Relaxed structures: Pm-3m YZn(110) on Fm-3m Cu(110)

1 cell of YZn(110) on 2 of Cu(110), with [001] along [001]; the film is strained by +0.5% and +0.5% in the plane and −0.3% along its normal. The learned potential PET-MAD placed the film on the substrate, for up to three pairs of terminations. DFT then relaxed up to 6 Å on each side of the interface, with the rest of the substrate held and the rest of the film rigid, and the same atoms of each slab alone.

The interface (20 Cu, 5 Y and 5 Zn atoms), relaxed in r2SCAN+rVV10:
30
Lattice="0 3.5694 0 -5.0479 0 0 0 0 38.4" pbc="T T F"
Cu -3.782 1.783 7.648
Cu -1.258 1.783 7.648
Cu -5.044 3.568 8.783
Cu -2.52 3.568 8.783
Cu -3.781 1.785 10.081
Cu -1.257 1.785 10.081
Cu -5.046 0 11.316
Cu -2.523 0 11.316
Cu -3.786 1.785 12.554
Cu -1.262 1.785 12.554
Cu -2.525 0.001 13.813
Cu -0.003 0 13.812
Cu -3.79 1.785 15.069
Cu -1.266 1.786 15.06
Cu -2.529 0.001 16.312
Cu -0.005 0.001 16.312
Cu -3.79 1.786 17.592
Cu -1.266 1.786 17.593
Cu -5.041 0.002 18.788
Cu -2.538 0.002 18.788
Y -1.263 1.788 20.725
Zn -3.788 0.004 20.946
Zn -1.257 0.004 23.297
Y -3.782 1.789 23.395
Zn -3.784 0.004 25.841
Y -1.26 1.789 25.841
Y -3.784 1.791 28.324
Zn -1.256 0.005 28.372
Zn -3.786 0.003 30.758
Y -1.258 1.785 30.809

The strained slab of Pm-3m YZn(110) alone (5 Y and 5 Zn atoms), relaxed in r2SCAN+rVV10:
10
Lattice="0 3.5694 0 -5.0479 0 0 0 0 23.04" pbc="T T F"
Y -1.252 1.792 6.545
Zn -3.779 0.007 6.609
Zn -1.251 0.008 8.984
Y -3.779 1.791 9.047
Zn -3.781 0.008 11.526
Y -1.257 1.793 11.526
Y -3.781 1.795 14.009
Zn -1.254 0.009 14.057
Zn -3.783 0.006 16.442
Y -1.256 1.789 16.494
